Relaxed point defects in Cu2ZnSiTe4 (I-42m)

Each is one defect in a periodic cell, named by the atoms that it adds and removes. Nearby atoms may have rearranged, and its site needn't be the most stable one. Unless it was free, the lattice is the bulk crystal's, which may come from another functional.

Si in place of one Cu atom (Cu11Si7Te24Zn6, charge +3), relaxed in r2SCAN:
48
Lattice="2.9891 -8.9672 -5.9502 2.9891 8.9672 -5.9502 8.9672 -2.9891 5.9502" pbc="T T T"
Cu 5.992 -3.02 -8.924
Te 7.405 -4.54 -7.457
Te 4.532 -1.499 -7.499
Te 10.506 -1.45 -7.481
Te 7.446 1.426 -7.502
Te 4.499 4.534 -7.473
Si 6.015 -6.074 -5.977
Zn 8.966 -3.003 -5.936
Si 5.87 -0.037 -5.907
Te 7.467 -7.416 -4.399
Te 4.533 -4.486 -4.433
Te 10.553 -4.505 -4.419
Te 13.383 -1.495 -4.422
Te 7.396 -1.445 -4.42
Te 10.453 1.437 -4.416
Te 4.523 1.463 -4.374
Te 7.432 4.512 -4.36
Te 4.564 7.367 -4.4
Cu 6.013 -8.973 -3.03
Si 2.98 -5.971 -2.989
Cu 9.005 -5.945 -2.996
Cu 2.981 -0.008 -2.979
Cu 8.925 -0.012 -2.967
Cu 5.968 -2.975 -2.934
Cu 11.967 -3.012 -2.906
Cu 5.969 2.989 -2.928
Te 10.422 -7.53 -1.586
Te 7.547 -4.424 -1.573
Te 10.378 -1.56 -1.56
Te 1.532 1.537 -1.569
Te 4.449 -1.507 -1.539
Te 7.53 1.556 -1.539
Te 10.439 4.432 -1.539
Zn 11.805 -5.902 -0.054
Zn 0.126 -0.086 -0.053
Si 8.922 -8.88 -0.046
Zn 6.038 -5.854 0.029
Si 3.108 -2.964 0.036
Si 8.936 -2.97 0.01
Zn 6.016 0.018 0.001
Si 8.984 2.988 -0.003
Zn 11.861 -0.123 0.054
Te 7.509 -1.53 1.546
Te 10.436 1.545 1.533
Te 10.382 -4.41 1.553
Cu 8.942 -5.997 2.932
Cu 8.983 0 2.943
Cu 5.99 -2.985 2.983

Zn in place of one Cu atom (Cu31Si16Te64Zn17, charge +1), relaxed in r2SCAN:
128
Lattice="0 -11.9562 -11.9004 -11.9562 0 -11.9004 11.9562 0 -11.9004" pbc="T T T"
Zn -0.001 -8.969 -32.72
Te 1.506 -10.544 -31.241
Zn -3.042 -9.015 -29.703
Te -1.445 -10.511 -28.19
Te 4.541 -10.52 -28.199
Te 1.446 -7.423 -28.194
Cu 0.002 -8.966 -26.76
Cu -2.988 -5.978 -26.769
Te -4.439 -10.412 -25.341
Te 1.545 -10.415 -25.337
Te 7.527 -10.415 -25.344
Te -1.541 -7.518 -25.337
Te 4.441 -7.523 -25.341
Te 1.543 -4.437 -25.34
Zn -0.002 -11.953 -23.793
Zn 5.97 -11.955 -23.795
Si -8.949 -9.004 -23.827
Si -2.989 -8.969 -23.803
Si 2.988 -8.964 -23.802
Zn -5.973 -5.979 -23.794
Zn 0.004 -5.98 -23.791
Si -2.988 -2.993 -23.801
Te 10.38 -10.462 -22.316
Te -7.513 -10.413 -22.257
Te -1.545 -10.409 -22.259
Te 4.429 -10.412 -22.26
Te -4.43 -7.523 -22.26
Te 1.545 -7.526 -22.257
Te 7.512 -7.524 -22.256
Te -1.546 -4.435 -22.258
Te 4.432 -4.434 -22.256
Te 1.551 -1.562 -22.258
Cu 2.988 -11.955 -20.825
Cu -5.968 -8.968 -20.827
Cu 0 -8.969 -20.826
Cu 5.968 -8.969 -20.825
Cu -8.954 -5.964 -20.805
Cu -2.987 -5.98 -20.825
Cu 2.987 -5.98 -20.827
Cu 0 -2.999 -20.825
Cu -3.002 -0.013 -20.804
Te -4.525 -10.511 -19.396
Te 1.448 -10.509 -19.394
Te 7.411 -10.513 -19.392
Te -7.409 -7.421 -19.395
Te -1.445 -7.426 -19.396
Te 4.529 -7.424 -19.395
Te -4.527 -4.53 -19.397
Te 1.448 -4.535 -19.392
Te 7.425 -4.527 -19.389
Te -1.446 -1.454 -19.397
Te 4.535 -1.451 -19.39
Te 10.452 -7.392 -19.341
Si -5.973 -11.953 -17.858
Zn -2.985 -8.965 -17.852
Zn 2.987 -8.969 -17.851
Si -5.971 -5.967 -17.851
Si -0.005 -5.978 -17.857
Si 5.971 -5.978 -17.857
Zn -8.913 -8.918 -17.805
Si -11.927 -5.958 -17.833
Zn -8.959 -2.984 -17.845
Zn -2.996 -2.993 -17.844
Zn 2.986 -2.995 -17.849
Si -0.032 -0.019 -17.832
Te -1.444 -10.515 -16.316
Te 4.535 -10.512 -16.313
Te -4.534 -7.423 -16.315
Te 1.445 -7.42 -16.316
Te 7.414 -7.414 -16.299
Te -7.423 -4.534 -16.308
Te -1.443 -4.53 -16.312
Te 4.533 -4.535 -16.307
Te 10.511 -4.54 -16.307
Te -4.533 -1.444 -16.309
Te 1.444 -1.439 -16.309
Te 7.419 -1.442 -16.308
Cu -5.973 -8.966 -14.875
Cu 0.002 -8.969 -14.891
Cu 5.974 -8.969 -14.872
Cu -8.96 -5.975 -14.866
Cu -2.995 -5.971 -14.887
Cu 2.986 -5.98 -14.88
Cu -11.951 -2.993 -14.879
Cu -5.976 -2.989 -14.877
Cu -0.002 -2.986 -14.878
Cu 5.978 -2.989 -14.876
Cu -8.961 -0.009 -14.887
Cu -2.996 -0.004 -14.866
Cu 2.988 0 -14.87
Te 1.542 -10.421 -13.462
Te -1.54 -7.517 -13.464
Te 1.545 -4.432 -13.452
Te 10.412 -1.549 -13.453
Te 4.428 -7.522 -13.441
Te -4.439 -4.439 -13.444
Te 7.52 -4.433 -13.443
Te -7.516 -1.541 -13.444
Te -1.541 -1.543 -13.439
Te 4.435 -1.545 -13.443
Si -3.011 -8.932 -11.928
Zn -5.985 -5.97 -11.899
Zn -0.05 -5.93 -11.938
Si -8.956 -2.996 -11.911
Si -3 -2.983 -11.91
Si 2.985 -2.986 -11.901
Zn -11.909 -0.053 -11.938
Zn -5.97 -0.008 -11.9
Te 1.574 -7.474 -10.413
Te -1.55 -4.419 -10.359
Te 4.435 -4.432 -10.361
Te -4.432 -1.545 -10.355
Te 1.545 -1.543 -10.357
Te 7.521 -1.545 -10.361
Cu -3.006 -5.964 -8.947
Cu -5.978 -2.99 -8.928
Cu -0.001 -2.98 -8.925
Cu 5.979 -2.989 -8.924
Cu -8.949 -0.017 -8.948
Cu -2.985 0.001 -8.928
Te 1.446 -4.524 -7.497
Te -1.447 -1.444 -7.492
Te 4.529 -1.448 -7.497
Si 0.004 0.001 -5.957
Zn -2.986 -2.981 -5.947
Si 5.969 -0.011 -5.95
Te 1.444 -1.448 -4.414
Cu -2.987 0 -2.982

Cu in place of one Zn atom (Cu33Si16Te64Zn15, charge -1), relaxed in r2SCAN:
128
Lattice="0 -11.9562 -11.9004 -11.9562 0 -11.9004 11.9562 0 -11.9004" pbc="T T T"
Te 1.444 -10.51 -31.301
Zn 2.981 -8.974 -29.751
Te -1.445 -10.515 -28.211
Te 4.537 -10.513 -28.211
Te 1.443 -7.418 -28.211
Cu 0 -8.967 -26.778
Cu 5.981 -8.971 -26.767
Cu 2.983 -5.974 -26.766
Te -4.44 -10.418 -25.341
Te 1.543 -10.415 -25.341
Te 7.529 -10.41 -25.332
Te -1.541 -7.52 -25.341
Te 4.435 -7.521 -25.34
Te 1.544 -4.426 -25.333
Zn -6.001 -11.955 -23.794
Si -2.993 -8.967 -23.807
Si 2.989 -8.966 -23.8
Si 8.993 -8.993 -23.767
Zn -0.001 -5.962 -23.794
Zn 5.978 -5.977 -23.787
Si 2.96 -2.963 -23.766
Cu -0.002 0 -23.794
Te 10.456 -10.456 -22.302
Te -7.538 -10.405 -22.263
Te -1.548 -10.412 -22.259
Te 4.435 -10.413 -22.259
Te -4.433 -7.528 -22.256
Te 1.543 -7.523 -22.258
Te 7.52 -7.521 -22.264
Te -1.554 -4.426 -22.265
Te 4.433 -4.436 -22.264
Te 1.497 -1.502 -22.302
Cu 8.987 -11.945 -20.849
Cu -5.985 -8.973 -20.829
Cu -0.001 -8.968 -20.822
Cu 5.983 -8.968 -20.824
Cu 11.94 -8.979 -20.85
Cu -2.987 -5.977 -20.829
Cu 2.992 -5.977 -20.823
Cu 8.965 -5.982 -20.823
Cu 0.013 -2.978 -20.85
Cu 5.972 -2.992 -20.823
Cu 2.969 -0.019 -20.846
Te -4.534 -10.508 -19.387
Te 1.449 -10.509 -19.387
Te 7.439 -10.517 -19.403
Te -7.427 -7.426 -19.393
Te -1.446 -7.424 -19.387
Te 4.531 -7.43 -19.388
Te 10.514 -7.435 -19.401
Te -4.531 -4.533 -19.392
Te 1.444 -4.523 -19.402
Te 7.428 -4.529 -19.387
Te -1.446 -1.451 -19.399
Te 4.521 -1.442 -19.402
Si 5.979 -11.944 -17.854
Zn 8.967 -8.968 -17.855
Si -5.982 -5.978 -17.852
Si 0.013 -5.978 -17.854
Si 5.977 -5.978 -17.854
Si 11.943 -5.978 -17.854
Zn 2.989 -2.989 -17.855
Si -0.002 -0.001 -17.863
Si 5.976 -0.012 -17.854
Zn -2.982 -8.973 -17.837
Zn 2.991 -8.967 -17.835
Zn -2.984 -2.986 -17.848
Zn 8.966 -2.988 -17.835
Te -1.441 -10.514 -16.296
Te 4.526 -10.52 -16.299
Te -4.537 -7.422 -16.306
Te 1.439 -7.429 -16.3
Te 7.424 -7.424 -16.314
Te -7.425 -4.535 -16.304
Te -1.444 -4.542 -16.309
Te 4.532 -4.533 -16.312
Te 10.518 -4.527 -16.299
Te -4.541 -1.446 -16.31
Te 1.442 -1.444 -16.313
Te 7.429 -1.435 -16.299
Cu 0.021 -8.982 -14.85
Cu 5.977 -8.968 -14.878
Cu -2.987 -5.985 -14.866
Cu 2.991 -5.981 -14.876
Cu 8.966 -5.976 -14.877
Cu -5.984 -2.988 -14.865
Cu 0 -2.992 -14.877
Cu 5.982 -2.989 -14.877
Cu -2.993 -0.002 -14.877
Cu 2.989 -0.001 -14.877
Cu 2.972 -11.94 -14.847
Cu 11.938 -2.972 -14.847
Cu 8.981 -0.013 -14.849
Te 1.502 -10.454 -13.395
Te -1.545 -7.533 -13.434
Te 4.441 -7.519 -13.44
Te -4.435 -4.436 -13.441
Te 1.542 -4.439 -13.441
Te 7.518 -4.439 -13.44
Te -7.532 -1.547 -13.433
Te -1.541 -1.543 -13.441
Te 4.439 -1.542 -13.441
Te 10.451 -1.502 -13.396
Si 2.965 -8.989 -11.937
Zn -0.002 -5.995 -11.898
Zn 5.979 -5.979 -11.9
Si -2.992 -2.989 -11.901
Si 2.988 -2.989 -11.906
Si 8.988 -2.967 -11.937
Zn 0 0 -11.895
Zn 5.995 -0.001 -11.894
Te 1.55 -7.532 -10.365
Te -1.546 -4.436 -10.36
Te 4.431 -4.431 -10.358
Te 7.532 -1.553 -10.363
Te -4.438 -1.545 -10.358
Te 1.544 -1.548 -10.356
Cu 2.986 -5.981 -8.93
Cu -0.002 -2.993 -8.921
Cu 5.981 -2.987 -8.928
Cu -2.992 -0.002 -8.921
Cu 2.991 -0.001 -8.92
Te 1.449 -4.533 -7.487
Te -1.447 -1.447 -7.486
Te 4.534 -1.448 -7.486
Zn 2.978 -2.978 -5.935
Si -0.001 0.001 -5.942
Te 1.439 -1.439 -4.394

One Cu vacancy (Cu31Si16Te64Zn16, charge -1), relaxed in r2SCAN:
127
Lattice="0 -11.9562 -11.9004 -11.9562 0 -11.9004 11.9562 0 -11.9004" pbc="T T T"
Cu 2.943 -11.897 -32.674
Te 1.311 -10.457 -31.341
Si 0.035 -11.953 -29.762
Si 5.965 -11.952 -29.75
Zn 2.918 -9.013 -29.801
Te -1.443 -10.527 -28.22
Te 4.508 -10.505 -28.226
Te 1.433 -7.408 -28.221
Cu -5.961 -8.971 -26.789
Cu -0.002 -8.969 -26.793
Cu 5.956 -8.965 -26.785
Cu 2.976 -5.974 -26.781
Te 7.493 -10.417 -25.355
Te -4.433 -10.421 -25.341
Te 1.537 -10.413 -25.347
Te -1.542 -7.524 -25.347
Te 4.428 -7.512 -25.34
Te 1.54 -4.427 -25.34
Zn -5.991 -11.944 -23.785
Si -2.993 -8.966 -23.806
Si 2.986 -8.969 -23.807
Si 8.963 -9.01 -23.793
Zn -0.003 -5.976 -23.801
Zn 5.98 -5.979 -23.787
Si 2.972 -2.972 -23.791
Zn 11.911 -11.888 -23.74
Te -7.538 -10.407 -22.263
Te -1.549 -10.412 -22.259
Te 4.431 -10.409 -22.258
Te -4.438 -7.525 -22.257
Te 1.544 -7.523 -22.26
Te 7.528 -7.524 -22.263
Te -1.545 -4.429 -22.26
Te 4.426 -4.424 -22.259
Te 10.446 -10.29 -22.207
Te 1.541 -1.52 -22.247
Cu 9.02 -11.924 -20.865
Cu -5.991 -8.967 -20.825
Cu -0.002 -8.968 -20.824
Cu 5.986 -8.968 -20.824
Cu -2.99 -5.976 -20.826
Cu 2.991 -5.979 -20.823
Cu 9 -6.03 -20.772
Cu 0 -2.98 -20.824
Cu 5.972 -2.987 -20.813
Te -4.537 -10.506 -19.388
Te 1.447 -10.511 -19.39
Te 7.447 -10.509 -19.399
Te 10.634 -7.476 -19.443
Te -7.45 -7.429 -19.398
Te -1.448 -7.424 -19.389
Te 4.534 -7.427 -19.388
Te -4.538 -4.535 -19.389
Te 1.447 -4.53 -19.392
Te 7.431 -4.544 -19.397
Te -1.446 -1.444 -19.383
Te 4.517 -1.428 -19.398
Si 5.987 -11.945 -17.865
Zn 9.03 -8.919 -17.898
Si -5.996 -5.99 -17.863
Si 0 -5.976 -17.851
Si 5.984 -5.979 -17.85
Si 11.91 -5.983 -17.864
Zn -2.994 -8.966 -17.84
Zn 2.99 -8.965 -17.842
Zn -2.986 -2.985 -17.849
Zn 2.99 -2.982 -17.846
Zn 8.959 -2.991 -17.844
Te -1.445 -10.511 -16.302
Te 4.537 -10.514 -16.311
Te -4.546 -7.421 -16.308
Te 1.439 -7.423 -16.304
Te 7.439 -7.427 -16.327
Te -7.424 -4.536 -16.31
Te -1.453 -4.543 -16.304
Te 4.534 -4.535 -16.311
Te 10.507 -4.512 -16.295
Te 1.442 -1.465 -16.295
Te -4.542 -1.444 -16.311
Te 7.415 -1.44 -16.31
Cu 2.988 -11.948 -14.868
Cu -0.002 -8.967 -14.858
Cu -2.996 -5.988 -14.865
Cu 2.989 -5.978 -14.871
Cu 8.965 -5.976 -14.877
Cu -5.983 -2.989 -14.873
Cu -0.004 -3.008 -14.86
Cu 5.977 -2.99 -14.872
Cu -2.986 -0.005 -14.879
Cu 2.986 -0.005 -14.875
Cu 8.962 0.001 -14.869
Te 4.46 -7.516 -13.457
Te 1.552 -10.405 -13.427
Te -1.556 -7.53 -13.426
Te 1.532 -4.459 -13.421
Te -4.438 -4.433 -13.439
Te 7.522 -4.433 -13.436
Te -7.524 -1.542 -13.437
Te -1.544 -1.549 -13.439
Te 4.432 -1.548 -13.433
Te 10.42 -1.521 -13.422
Si 2.986 -8.922 -11.896
Zn 5.969 -5.972 -11.894
Si -2.982 -3 -11.89
Si 2.983 -3 -11.901
Si 8.967 -2.979 -11.903
Zn 0 -0.002 -11.898
Zn 5.982 -0.004 -11.892
Zn 0.042 -6.044 -11.839
Te 1.539 -1.552 -10.357
Te -4.437 -1.548 -10.358
Te 1.503 -7.645 -10.306
Te -1.551 -4.456 -10.35
Te 4.415 -4.442 -10.348
Te 7.535 -1.539 -10.347
Cu 2.937 -6.02 -8.963
Cu -0.006 -3.003 -8.923
Cu 5.975 -2.991 -8.931
Cu -2.994 -0.001 -8.921
Cu 2.988 -0.004 -8.925
Te 1.443 -4.539 -7.484
Te -1.448 -1.449 -7.491
Te 4.532 -1.448 -7.489
Zn 2.977 -2.996 -5.951
Si -0.006 0.001 -5.95
Te 1.446 -1.436 -4.407
Cu -0.001 -2.97 -2.961
